Relaxed structures from a DFT study of the reaction O-H* + O-Si(SiCl3)Cl2* → (O)2Si(SiCl3)Cl* + HCl (later ligand exchange; following O-H* + Si2Cl6 → O-Si(SiCl3)Cl2* + HCl; the grafted Si is bonded to one O of the surface; SiCl3 = trichlorosilyl) on amorphous InGaZnO4 with 6.9 OH per nm²

They can include metastable forms and reference structures, such as a clean host or a free molecule. Learned potentials proposed many of the starting structures, and made any amorphous part.

A slab (Cl5Ga12H13In12O55Si2Zn12), relaxed in r2SCAN+rVV10 with the first 49 atoms held:
111
Lattice="10.829 0 0 0.3179 10.7511 0 0 0 27.5" pbc="T T F"
H 6.159 1.301 6.038
H 9.985 6.903 6
O 6.706 1.677 6.732
H 1.831 8.44 6.737
O 10.09 6.826 6.95
O 8.868 9.608 7.05
H 6.772 5.285 7.134
O 2.513 8.651 7.381
H 3.297 10.146 7.561
Zn 3.717 7.121 7.902
Zn 6.086 3.032 8.03
O 6.423 4.947 7.963
O 2.601 5.678 8.016
In 7.698 0.346 8.124
Zn 0.766 6.134 8.088
Ga 9.493 8.29 8.071
O 3.888 10.652 8.162
O 5.386 7.717 8.442
O 4.489 2.702 9.114
O 0.259 7.92 9.051
O 1.716 3.176 9.243
Zn 1.709 9.127 9.236
Ga 4.83 9.322 9.173
O 7.258 2.042 9.269
In 2.622 1.39 9.402
H 9.552 5.044 9.396
O 10.501 5.272 9.447
O 6.345 10.305 9.376
O 8.415 7.617 9.45
In 3.377 4.463 9.578
In 6.727 6.307 9.645
O 9.246 10.389 9.787
O 0.994 0.127 9.881
O 3.435 8.629 10.243
In 5.629 1.426 10.6
O 8.09 4.944 10.619
O 4.987 5.459 10.582
Ga 10.218 0.599 10.681
O 9.913 2.411 10.734
Zn 8.079 2.971 10.749
In 10.23 7.105 10.838
In 7.68 9.351 10.783
In 0.573 3.853 10.89
O 3.678 0.929 11.12
O 2.184 5.177 11.183
Zn 4.381 7.154 11.381
O 6.287 7.765 11.385
O 6.467 2.804 11.964
Zn 2.419 8.977 11.968
O 0.569 8.501 11.88
O 6.591 0.081 11.967
O 1.54 2.361 12.123
O 10.402 5.54 12.215
Zn 5.676 4.578 12.286
Ga 8.679 4.98 12.436
O 8.775 8.32 12.427
O 9.966 0.344 12.522
Ga 2.889 1.195 12.864
O 3.285 7.318 12.899
Ga 7.129 7.547 13.095
Ga 10.278 9.339 13.065
O 8.909 3.298 13.182
O 7.181 5.716 13.21
In 2.29 5.442 13.279
O 3.029 10.114 13.329
In 10.753 2.182 13.443
In 6.511 1.243 13.602
O 4.254 4.619 13.65
O 4.431 1.663 13.889
O 5.982 8.516 14.139
Zn 4.085 8.609 14.148
O 1.619 1.341 14.47
O 0.972 4.082 14.53
Ga 4.744 3.262 14.755
O 1.282 6.62 14.836
O 10.796 9.626 14.826
O 6.597 2.929 15.001
Ga 8.392 3.338 14.987
O 7.407 0.014 15.058
Zn 1.906 10.297 15.193
H 1.843 7.275 15.305
O 9.728 2.095 15.407
O 8.324 7.876 15.354
O 9.111 4.918 15.516
Ga 6.99 9.16 15.551
Zn 9.229 0.303 15.663
O 2.915 8.69 15.743
Ga 0.177 5.358 15.751
In 1.551 2.607 16.082
Zn 10.216 8.355 16.115
O 3.655 3.216 16.281
Ga 8.402 6.357 16.447
H 3.448 8.774 16.543
H 3.778 3.954 16.889
O 10.218 6.675 16.937
O 1.418 0.722 16.97
O 5.905 8.932 16.99
O 0.957 4.304 17.185
O 9.608 9.932 17.298
O 6.938 6.035 17.409
H 6.456 6.87 17.513
H 6.016 9.599 17.673
H 1.193 0.52 17.883
H 0.474 4.315 18.017
Cl 5.943 1.323 18.267
Cl 8.745 3.049 18.448
Si 9.322 10.211 18.837
Si 7.762 1.412 19.204
Cl 8.292 8.665 19.688
Cl 11.074 10.465 19.899
Cl 7.469 1.696 21.197

A slab (Cl5Ga12H13In12O55Si2Zn12), relaxed in r2SCAN+rVV10 with the first 49 atoms held:
111
Lattice="10.829 0 0 0.3179 10.7511 0 0 0 27.5" pbc="T T F"
H 6.159 1.301 6.038
H 9.985 6.903 6
O 6.706 1.677 6.732
H 1.831 8.44 6.737
O 10.09 6.826 6.95
O 8.868 9.608 7.05
H 6.772 5.285 7.134
O 2.513 8.651 7.381
H 3.297 10.146 7.561
Zn 3.717 7.121 7.902
Zn 6.086 3.032 8.03
O 6.423 4.947 7.963
O 2.601 5.678 8.016
In 7.698 0.346 8.124
Zn 0.766 6.134 8.088
Ga 9.493 8.29 8.071
O 3.888 10.652 8.162
O 5.386 7.717 8.442
O 4.489 2.702 9.114
O 0.259 7.92 9.051
O 1.716 3.176 9.243
Zn 1.709 9.127 9.236
Ga 4.83 9.322 9.173
O 7.258 2.042 9.269
In 2.622 1.39 9.402
H 9.552 5.044 9.396
O 10.501 5.272 9.447
O 6.345 10.305 9.376
O 8.415 7.617 9.45
In 3.377 4.463 9.578
In 6.727 6.307 9.645
O 9.246 10.389 9.787
O 0.994 0.127 9.881
O 3.435 8.629 10.243
In 5.629 1.426 10.6
O 8.09 4.944 10.619
O 4.987 5.459 10.582
Ga 10.218 0.599 10.681
O 9.913 2.411 10.734
Zn 8.079 2.971 10.749
In 10.23 7.105 10.838
In 7.68 9.351 10.783
In 0.573 3.853 10.89
O 3.678 0.929 11.12
O 2.184 5.177 11.183
Zn 4.381 7.154 11.381
O 6.287 7.765 11.385
O 6.467 2.804 11.964
Zn 2.419 8.977 11.968
O 0.556 8.511 11.886
O 6.578 0.072 11.969
O 1.545 2.361 12.109
O 10.397 5.536 12.208
Zn 5.67 4.571 12.292
Ga 8.681 4.971 12.44
O 9.971 0.343 12.525
O 8.753 8.317 12.479
Ga 2.907 1.193 12.868
O 3.311 7.316 12.907
Ga 7.096 7.529 13.062
Ga 10.274 9.341 13.103
O 8.912 3.295 13.205
O 7.181 5.709 13.213
In 2.319 5.418 13.28
O 3.067 10.101 13.322
In 10.764 2.181 13.445
In 6.577 1.278 13.586
O 4.272 4.597 13.668
O 4.476 1.647 13.869
O 6.019 8.436 14.231
Zn 4.105 8.612 14.157
O 1.646 1.334 14.438
O 0.986 4.059 14.524
Ga 4.757 3.229 14.769
O 1.328 6.589 14.806
O 10.799 9.594 14.849
O 7.525 0.001 14.963
O 6.627 2.941 15.011
Ga 8.426 3.377 15.021
Zn 1.883 10.286 15.172
H 1.852 7.288 15.255
O 9.762 2.129 15.453
O 9.141 4.98 15.516
Ga 7.029 9.226 15.547
Ga 0.233 5.358 15.743
O 2.896 8.668 15.716
Zn 9.26 0.326 15.772
O 8.325 7.979 15.816
In 1.521 2.552 16.09
O 3.646 3.131 16.271
Zn 10.287 8.445 16.341
Ga 8.537 6.339 16.643
H 3.308 8.753 16.583
O 5.867 9.585 16.938
O 1.437 0.653 16.968
H 3.802 3.789 16.957
O 10.367 6.667 16.983
O 0.982 4.268 17.178
O 10.085 10.109 17.394
H 0.679 0.391 17.512
O 7.257 5.692 17.707
H 0.516 4.32 18.018
H 9.47 10.069 18.133
Cl 6.848 1.274 18.237
H 6.885 6.37 18.278
Si 6.197 10.215 18.357
Cl 2.868 9.143 19.181
Cl 7.483 8.953 19.398
Cl 3.242 1.653 19.554
Si 4.3 10.509 19.703
Cl 4.788 10.194 21.657

A slab (Cl5Ga12H13In12O55Si2Zn12), relaxed in r2SCAN+rVV10 with the first 49 atoms held:
111
Lattice="10.829 0 0 0.3179 10.7511 0 0 0 27.5" pbc="T T F"
H 6.159 1.301 6.038
H 9.985 6.903 6
O 6.706 1.677 6.732
H 1.831 8.44 6.737
O 10.09 6.826 6.95
O 8.868 9.608 7.05
H 6.772 5.285 7.134
O 2.513 8.651 7.381
H 3.297 10.146 7.561
Zn 3.717 7.121 7.902
Zn 6.086 3.032 8.03
O 6.423 4.947 7.963
O 2.601 5.678 8.016
In 7.698 0.346 8.124
Zn 0.766 6.134 8.088
Ga 9.493 8.29 8.071
O 3.888 10.652 8.162
O 5.386 7.717 8.442
O 4.489 2.702 9.114
O 0.259 7.92 9.051
O 1.716 3.176 9.243
Zn 1.709 9.127 9.236
Ga 4.83 9.322 9.173
O 7.258 2.042 9.269
In 2.622 1.39 9.402
H 9.552 5.044 9.396
O 10.501 5.272 9.447
O 6.345 10.305 9.376
O 8.415 7.617 9.45
In 3.377 4.463 9.578
In 6.727 6.307 9.645
O 9.246 10.389 9.787
O 0.994 0.127 9.881
O 3.435 8.629 10.243
In 5.629 1.426 10.6
O 8.09 4.944 10.619
O 4.987 5.459 10.582
Ga 10.218 0.599 10.681
O 9.913 2.411 10.734
Zn 8.079 2.971 10.749
In 10.23 7.105 10.838
In 7.68 9.351 10.783
In 0.573 3.853 10.89
O 3.678 0.929 11.12
O 2.184 5.177 11.183
Zn 4.381 7.154 11.381
O 6.287 7.765 11.385
O 6.467 2.804 11.964
Zn 2.419 8.977 11.968
O 0.558 8.512 11.884
O 6.59 0.078 11.969
O 1.538 2.362 12.117
O 10.397 5.541 12.211
Zn 5.667 4.566 12.294
Ga 8.676 4.98 12.433
O 9.954 0.346 12.522
O 8.76 8.312 12.475
Ga 2.894 1.187 12.867
O 3.311 7.317 12.906
Ga 7.096 7.533 13.063
Ga 10.275 9.342 13.093
O 8.909 3.321 13.226
O 7.183 5.712 13.219
In 2.315 5.422 13.276
O 3.064 10.101 13.32
In 10.746 2.182 13.441
In 6.547 1.262 13.601
O 4.247 4.572 13.64
O 4.456 1.64 13.874
O 6.028 8.442 14.211
Zn 4.113 8.612 14.164
O 1.608 1.315 14.44
O 0.942 4.059 14.525
Ga 4.718 3.227 14.776
O 1.369 6.576 14.832
O 10.789 9.609 14.842
O 7.453 0.008 15.029
O 6.601 2.944 15.018
Ga 8.402 3.385 15.03
Zn 1.9 10.277 15.191
H 1.898 7.265 15.291
O 9.738 2.127 15.456
O 9.1 4.965 15.635
Ga 6.936 9.226 15.624
Zn 9.22 0.32 15.735
O 2.917 8.678 15.737
Ga 0.247 5.358 15.757
O 8.284 7.999 15.883
In 1.454 2.527 16.093
O 3.569 3.089 16.248
Zn 10.294 8.482 16.332
Cl 5.068 5.959 16.489
H 3.461 8.817 16.525
Ga 8.604 6.399 16.697
H 3.673 3.812 16.877
O 5.647 9.464 16.876
O 1.411 0.646 17.007
O 10.423 6.707 16.97
O 0.958 4.256 17.183
H 5.596 10.373 17.186
O 10.024 10.133 17.394
H 0.632 0.384 17.52
H 0.531 4.333 18.041
O 7.575 6.023 18.143
H 9.377 10.069 18.101
Si 6.078 5.518 18.252
Cl 6.002 3.476 18.498
Cl 2.921 5.548 19.758
Cl 4.59 8.405 19.885
Si 4.775 6.387 19.976
Cl 5.547 5.854 21.785

A slab (Cl5Ga12H13In12O55Si2Zn12), relaxed in r2SCAN+rVV10 with the first 49 atoms held:
111
Lattice="10.829 0 0 0.3179 10.7511 0 0 0 27.5" pbc="T T F"
H 6.159 1.301 6.038
H 9.985 6.903 6
O 6.706 1.677 6.732
H 1.832 8.44 6.737
O 10.09 6.826 6.95
O 8.868 9.608 7.05
H 6.772 5.285 7.134
O 2.513 8.651 7.381
H 3.297 10.146 7.561
Zn 3.717 7.121 7.902
Zn 6.086 3.032 8.03
O 6.423 4.947 7.963
O 2.601 5.678 8.016
In 7.698 0.346 8.124
Zn 0.766 6.134 8.088
Ga 9.493 8.29 8.071
O 3.888 10.652 8.162
O 5.386 7.717 8.442
O 4.489 2.702 9.114
O 0.259 7.92 9.051
O 1.716 3.176 9.243
Zn 1.709 9.127 9.236
Ga 4.83 9.322 9.173
O 7.258 2.042 9.269
In 2.622 1.39 9.402
H 9.552 5.044 9.396
O 10.501 5.272 9.447
O 8.415 7.617 9.45
O 6.345 10.305 9.376
In 3.377 4.463 9.578
In 6.727 6.307 9.645
O 9.246 10.39 9.787
O 0.994 0.127 9.881
O 3.435 8.628 10.243
In 5.629 1.426 10.6
O 8.09 4.944 10.619
O 4.987 5.459 10.582
Ga 10.218 0.599 10.681
O 9.913 2.411 10.734
Zn 8.079 2.971 10.749
In 10.23 7.105 10.838
In 7.68 9.351 10.783
In 0.573 3.853 10.89
O 3.678 0.929 11.12
O 2.184 5.177 11.183
Zn 4.381 7.154 11.381
O 6.286 7.765 11.385
O 6.467 2.804 11.964
Zn 2.419 8.978 11.968
O 0.56 8.508 11.885
O 6.6 0.084 11.968
O 1.537 2.361 12.121
O 10.398 5.539 12.21
Zn 5.666 4.566 12.291
Ga 8.677 4.981 12.433
O 9.965 0.345 12.524
O 8.761 8.314 12.468
Ga 2.895 1.191 12.866
O 3.311 7.318 12.909
Ga 7.099 7.537 13.065
Ga 10.276 9.341 13.091
O 8.913 3.314 13.211
O 7.182 5.714 13.22
In 2.307 5.428 13.276
O 3.048 10.11 13.319
In 10.754 2.18 13.454
In 6.541 1.26 13.603
O 4.244 4.573 13.639
O 4.456 1.647 13.87
O 6.014 8.487 14.17
Zn 4.096 8.623 14.167
O 1.628 1.334 14.457
O 0.969 4.059 14.538
Ga 4.726 3.233 14.772
O 1.322 6.595 14.807
O 10.775 9.617 14.844
O 6.602 2.95 15.021
Ga 8.404 3.371 15.013
O 7.421 0.023 15.064
Zn 1.874 10.3 15.194
H 1.854 7.291 15.256
O 9.727 2.114 15.445
O 9.12 4.95 15.591
Ga 6.951 9.202 15.593
Zn 9.207 0.316 15.748
O 8.297 7.957 15.745
O 2.862 8.688 15.711
Ga 0.244 5.357 15.756
In 1.509 2.552 16.108
O 3.628 3.079 16.276
Zn 10.282 8.46 16.311
Cl 4.861 6.191 16.37
H 3.347 8.757 16.544
Ga 8.571 6.377 16.622
O 5.72 9.267 16.929
O 1.397 0.669 17.019
H 3.815 3.711 16.983
O 10.38 6.693 16.973
O 0.981 4.278 17.188
H 5.695 10.12 17.372
O 9.981 10.096 17.392
H 0.618 0.427 17.54
H 0.561 4.359 18.049
O 7.418 5.971 17.954
H 9.329 10.019 18.094
Si 5.853 6.096 18.179
Cl 5.13 4.368 19.05
Cl 3.56 8.828 19.174
Si 5.298 7.858 19.638
Cl 6.841 9.192 19.874
Cl 5.022 7.029 21.49

A slab (Cl4Ga12H12In12O55Si2Zn12), relaxed in r2SCAN+rVV10 with the first 49 atoms held:
109
Lattice="10.829 0 0 0.3179 10.7511 0 0 0 27.5" pbc="T T F"
H 6.159 1.301 6.038
H 9.985 6.903 6
O 6.706 1.677 6.732
H 1.832 8.44 6.737
O 10.09 6.826 6.95
O 8.868 9.608 7.05
H 6.772 5.285 7.134
O 2.513 8.651 7.381
H 3.297 10.146 7.561
Zn 3.717 7.121 7.902
Zn 6.086 3.032 8.03
O 6.423 4.947 7.963
O 2.601 5.678 8.016
In 7.698 0.346 8.124
Zn 0.766 6.134 8.088
Ga 9.493 8.29 8.071
O 3.888 10.652 8.162
O 5.386 7.717 8.442
O 4.489 2.702 9.114
O 0.259 7.92 9.051
O 1.716 3.176 9.243
Zn 1.709 9.127 9.236
Ga 4.83 9.322 9.173
O 7.258 2.042 9.269
In 2.622 1.39 9.402
H 9.552 5.044 9.396
O 10.501 5.272 9.447
O 8.415 7.617 9.45
O 6.345 10.305 9.376
In 3.377 4.463 9.578
In 6.727 6.307 9.645
O 9.246 10.39 9.787
O 0.994 0.127 9.881
O 3.435 8.628 10.243
In 5.629 1.426 10.6
O 8.09 4.944 10.619
O 4.987 5.459 10.582
Ga 10.218 0.599 10.681
O 9.913 2.411 10.734
Zn 8.079 2.971 10.749
In 10.23 7.105 10.838
In 7.68 9.351 10.783
In 0.573 3.853 10.89
O 3.678 0.929 11.12
O 2.184 5.177 11.183
Zn 4.381 7.154 11.381
O 6.286 7.765 11.385
O 6.467 2.804 11.964
Zn 2.419 8.978 11.968
O 0.568 8.501 11.883
O 6.584 0.077 11.971
O 1.536 2.361 12.116
O 10.398 5.537 12.214
Zn 5.671 4.575 12.294
Ga 8.677 4.976 12.433
O 8.771 8.321 12.419
O 9.963 0.344 12.519
Ga 2.893 1.193 12.859
O 3.301 7.317 12.907
Ga 7.131 7.542 13.087
Ga 10.274 9.337 13.076
O 8.91 3.304 13.204
O 7.183 5.713 13.218
In 2.306 5.427 13.278
O 3.051 10.108 13.322
In 10.753 2.174 13.448
In 6.529 1.259 13.596
O 4.258 4.602 13.663
O 4.445 1.65 13.872
O 5.999 8.492 14.185
Zn 4.094 8.613 14.155
O 1.64 1.343 14.45
O 0.956 4.051 14.536
Ga 4.719 3.233 14.767
O 1.336 6.57 14.837
O 10.811 9.631 14.813
O 7.437 0.033 15.047
O 6.589 2.936 15.015
Ga 8.392 3.33 15.003
Zn 1.883 10.3 15.163
H 1.873 7.264 15.282
O 8.418 7.879 15.311
O 9.73 2.092 15.434
Ga 7.09 9.159 15.513
O 9.095 4.894 15.606
O 2.878 8.688 15.716
Zn 9.224 0.303 15.766
Ga 0.218 5.329 15.758
In 1.508 2.542 16.105
Zn 10.353 8.414 16.219
O 3.618 3.149 16.278
Ga 8.523 6.416 16.442
H 3.244 8.765 16.605
H 3.739 3.868 16.912
O 10.321 6.679 16.925
O 1.393 0.65 16.996
O 6.279 8.988 17.134
O 0.914 4.234 17.189
O 9.937 9.989 17.341
H 0.644 0.401 17.554
O 7.158 6.452 17.627
Cl 3.388 6.066 17.924
H 0.509 4.315 18.057
H 9.301 9.874 18.056
Si 6.521 7.816 18.202
Si 4.444 7.353 19.157
Cl 3.32 9.068 19.208
Cl 7.751 8.555 19.708
Cl 4.501 6.523 21.015

A slab (Cl4Ga12H12In12O55Si2Zn12), relaxed in r2SCAN+rVV10 with the first 49 atoms held:
109
Lattice="10.829 0 0 0.3179 10.7511 0 0 0 27.5" pbc="T T F"
H 6.159 1.301 6.038
H 9.985 6.903 6
O 6.706 1.677 6.732
H 1.832 8.44 6.737
O 10.09 6.826 6.95
O 8.868 9.608 7.05
H 6.772 5.285 7.134
O 2.513 8.651 7.381
H 3.297 10.146 7.561
Zn 3.717 7.121 7.902
Zn 6.086 3.032 8.03
O 6.423 4.947 7.963
O 2.601 5.678 8.016
In 7.698 0.346 8.124
Zn 0.766 6.134 8.088
Ga 9.493 8.29 8.071
O 3.888 10.652 8.162
O 5.386 7.717 8.442
O 4.489 2.702 9.114
O 0.259 7.92 9.051
O 1.716 3.176 9.243
Zn 1.709 9.127 9.236
Ga 4.83 9.322 9.173
O 7.258 2.042 9.269
In 2.622 1.39 9.402
H 9.552 5.044 9.396
O 10.501 5.272 9.447
O 8.415 7.617 9.45
O 6.345 10.305 9.376
In 3.377 4.463 9.578
In 6.727 6.307 9.645
O 9.246 10.39 9.787
O 0.994 0.127 9.881
O 3.435 8.628 10.243
In 5.629 1.426 10.6
O 8.09 4.944 10.619
O 4.987 5.459 10.582
Ga 10.218 0.599 10.681
O 9.913 2.411 10.734
Zn 8.079 2.971 10.749
In 10.23 7.105 10.838
In 7.68 9.351 10.783
In 0.573 3.853 10.89
O 3.678 0.929 11.12
O 2.184 5.177 11.183
Zn 4.381 7.154 11.381
O 6.286 7.765 11.385
O 6.467 2.804 11.964
Zn 2.419 8.978 11.968
O 0.566 8.503 11.883
O 6.586 0.076 11.979
O 1.532 2.358 12.12
O 10.404 5.54 12.212
Zn 5.679 4.575 12.286
Ga 8.682 4.98 12.431
O 8.769 8.323 12.425
O 9.962 0.343 12.52
Ga 2.887 1.195 12.861
O 3.292 7.319 12.898
Ga 7.126 7.545 13.084
Ga 10.277 9.337 13.078
O 8.916 3.303 13.184
O 7.19 5.716 13.221
In 2.302 5.432 13.273
O 3.036 10.115 13.324
In 10.753 2.169 13.457
In 6.501 1.24 13.614
O 4.262 4.621 13.649
O 4.429 1.665 13.888
O 5.974 8.486 14.164
Zn 4.069 8.613 14.154
O 1.641 1.352 14.464
O 0.972 4.054 14.538
Ga 4.729 3.261 14.76
O 1.307 6.588 14.809
O 10.783 9.641 14.824
O 6.59 2.938 14.999
Ga 8.389 3.333 14.979
O 7.34 0.022 15.133
H 1.839 7.295 15.241
Zn 1.86 10.321 15.194
O 8.386 7.893 15.333
O 9.696 2.075 15.417
Ga 7.016 9.123 15.545
O 9.124 4.894 15.554
Ga 0.223 5.342 15.747
O 2.831 8.687 15.695
Zn 9.164 0.297 15.763
In 1.557 2.578 16.106
Zn 10.31 8.424 16.228
O 3.644 3.234 16.285
Ga 8.509 6.393 16.403
H 3.217 8.64 16.577
H 3.715 4.027 16.835
O 10.292 6.68 16.922
O 1.405 0.695 17.013
O 6.111 8.771 17.095
O 0.978 4.293 17.187
O 9.915 10.006 17.348
O 7.083 6.241 17.488
H 0.649 0.471 17.571
Cl 4.136 6.551 17.787
Si 6.05 7.395 17.921
H 0.552 4.363 18.046
H 9.293 9.906 18.075
Si 6.424 7.969 20.141
Cl 8.36 8.694 20.211
Cl 5.168 9.44 20.789
Cl 6.313 6.392 21.43

A slab (Cl4Ga12H12In12O55Si2Zn12), relaxed in r2SCAN+rVV10 with the first 49 atoms held:
109
Lattice="10.829 0 0 0.3179 10.7511 0 0 0 27.5" pbc="T T F"
H 6.159 1.301 6.038
H 9.985 6.903 6
O 6.706 1.677 6.732
H 1.832 8.44 6.737
O 10.09 6.826 6.95
O 8.868 9.608 7.05
H 6.772 5.285 7.134
O 2.513 8.651 7.381
H 3.297 10.146 7.561
Zn 3.717 7.121 7.902
Zn 6.086 3.032 8.03
O 6.423 4.947 7.963
O 2.601 5.678 8.016
In 7.698 0.346 8.124
Zn 0.766 6.134 8.088
Ga 9.493 8.29 8.071
O 3.888 10.652 8.162
O 5.386 7.717 8.442
O 4.489 2.702 9.114
O 0.259 7.92 9.051
O 1.716 3.176 9.243
Zn 1.709 9.127 9.236
Ga 4.83 9.322 9.173
O 7.258 2.042 9.269
In 2.622 1.39 9.402
H 9.552 5.044 9.396
O 10.501 5.272 9.447
O 8.415 7.617 9.45
O 6.345 10.305 9.376
In 3.377 4.463 9.578
In 6.727 6.307 9.645
O 9.246 10.39 9.787
O 0.994 0.127 9.881
O 3.435 8.628 10.243
In 5.629 1.426 10.6
O 8.09 4.944 10.619
O 4.987 5.459 10.582
Ga 10.218 0.599 10.681
O 9.913 2.411 10.734
Zn 8.079 2.971 10.749
In 10.23 7.105 10.838
In 7.68 9.351 10.783
In 0.573 3.853 10.89
O 3.678 0.929 11.12
O 2.184 5.177 11.183
Zn 4.381 7.154 11.381
O 6.286 7.765 11.385
O 6.467 2.804 11.964
Zn 2.419 8.978 11.968
O 0.566 8.502 11.883
O 6.587 0.076 11.979
O 1.531 2.357 12.121
O 10.404 5.54 12.212
Zn 5.68 4.575 12.284
Ga 8.682 4.981 12.431
O 8.769 8.323 12.425
O 9.962 0.342 12.519
Ga 2.886 1.195 12.861
O 3.291 7.319 12.898
Ga 7.126 7.545 13.085
Ga 10.277 9.337 13.079
O 8.917 3.303 13.181
O 7.19 5.716 13.22
In 2.302 5.433 13.272
O 3.034 10.116 13.324
In 10.751 2.167 13.458
In 6.5 1.238 13.615
O 4.263 4.622 13.648
O 4.428 1.666 13.888
O 5.972 8.487 14.165
Zn 4.068 8.613 14.154
O 1.64 1.352 14.465
O 0.975 4.055 14.536
Ga 4.73 3.263 14.758
O 1.303 6.591 14.807
O 10.781 9.642 14.826
O 6.591 2.938 14.998
Ga 8.389 3.332 14.976
O 7.338 0.022 15.135
H 1.837 7.296 15.241
Zn 1.857 10.321 15.193
O 8.383 7.891 15.325
O 9.693 2.073 15.415
O 9.126 4.893 15.547
Ga 7.015 9.123 15.546
Ga 0.222 5.342 15.745
O 2.829 8.688 15.695
Zn 9.162 0.299 15.772
In 1.565 2.583 16.104
Zn 10.306 8.422 16.226
O 3.649 3.238 16.285
Ga 8.507 6.391 16.396
H 3.215 8.641 16.576
H 3.721 4.032 16.832
O 10.288 6.679 16.919
O 1.406 0.7 17.008
O 6.113 8.768 17.098
O 0.98 4.295 17.185
O 9.896 9.995 17.35
O 7.083 6.238 17.484
H 0.673 0.482 17.598
Cl 4.135 6.541 17.767
Si 6.047 7.388 17.916
H 0.556 4.366 18.045
H 9.269 9.892 18.073
Si 6.398 7.929 20.148
Cl 8.296 8.745 20.245
Cl 5.077 9.32 20.845
Cl 6.357 6.31 21.389

A slab (Cl4Ga12H12In12O55Si2Zn12), relaxed in r2SCAN+rVV10 with the first 49 atoms held:
109
Lattice="10.829 0 0 0.3179 10.7511 0 0 0 27.5" pbc="T T F"
H 6.159 1.301 6.038
H 9.985 6.903 6
O 6.706 1.677 6.732
H 1.832 8.44 6.737
O 10.09 6.826 6.95
O 8.868 9.608 7.05
H 6.772 5.285 7.134
O 2.513 8.651 7.381
H 3.297 10.146 7.561
Zn 3.717 7.121 7.902
Zn 6.086 3.032 8.03
O 6.423 4.947 7.963
O 2.601 5.678 8.016
In 7.698 0.346 8.124
Zn 0.766 6.134 8.088
Ga 9.493 8.29 8.071
O 3.888 10.652 8.162
O 5.386 7.717 8.442
O 4.489 2.702 9.114
O 0.259 7.92 9.051
O 1.716 3.176 9.243
Zn 1.709 9.127 9.236
Ga 4.83 9.322 9.173
O 7.258 2.042 9.269
In 2.622 1.39 9.402
H 9.552 5.044 9.396
O 10.501 5.272 9.447
O 8.415 7.617 9.45
O 6.345 10.305 9.376
In 3.377 4.463 9.578
In 6.727 6.307 9.645
O 9.246 10.39 9.787
O 0.994 0.127 9.881
O 3.435 8.628 10.243
In 5.629 1.426 10.6
O 8.09 4.944 10.619
O 4.987 5.459 10.582
Ga 10.218 0.599 10.681
O 9.913 2.411 10.734
Zn 8.079 2.971 10.749
In 10.23 7.105 10.838
In 7.68 9.351 10.783
In 0.573 3.853 10.89
O 3.678 0.929 11.12
O 2.184 5.177 11.183
Zn 4.381 7.154 11.381
O 6.286 7.765 11.385
O 6.467 2.804 11.964
Zn 2.419 8.978 11.968
O 0.566 8.503 11.882
O 6.587 0.076 11.979
O 1.533 2.358 12.12
O 10.403 5.54 12.212
Zn 5.679 4.575 12.285
Ga 8.682 4.981 12.431
O 8.768 8.324 12.424
O 9.962 0.344 12.52
Ga 2.887 1.194 12.861
O 3.291 7.318 12.898
Ga 7.127 7.546 13.087
Ga 10.276 9.338 13.078
O 8.916 3.303 13.184
O 7.189 5.716 13.22
In 2.303 5.431 13.273
O 3.035 10.115 13.325
In 10.753 2.17 13.456
In 6.501 1.241 13.613
O 4.262 4.619 13.648
O 4.429 1.665 13.887
O 5.972 8.486 14.166
Zn 4.068 8.611 14.154
O 1.641 1.352 14.464
O 0.97 4.053 14.536
Ga 4.728 3.26 14.76
O 1.308 6.586 14.808
O 10.782 9.642 14.824
O 6.59 2.939 15
Ga 8.389 3.333 14.979
O 7.343 0.023 15.129
H 1.838 7.296 15.239
Zn 1.86 10.32 15.193
O 8.383 7.889 15.32
O 9.697 2.076 15.417
Ga 7.019 9.125 15.544
O 9.123 4.894 15.554
Ga 0.221 5.342 15.746
O 2.828 8.684 15.695
Zn 9.165 0.299 15.765
In 1.554 2.578 16.105
Zn 10.31 8.425 16.227
O 3.642 3.233 16.284
Ga 8.508 6.395 16.399
H 3.211 8.633 16.577
H 3.714 4.025 16.835
O 10.291 6.682 16.918
O 1.399 0.695 17.009
O 6.126 8.783 17.103
O 0.979 4.295 17.185
O 9.907 10.002 17.347
O 7.093 6.254 17.5
H 0.647 0.472 17.573
Cl 4.147 6.569 17.803
Si 6.063 7.41 17.932
H 0.56 4.369 18.047
H 9.284 9.901 18.074
Si 6.429 7.985 20.155
Cl 8.336 8.783 20.236
Cl 5.122 9.403 20.819
Cl 6.376 6.393 21.43
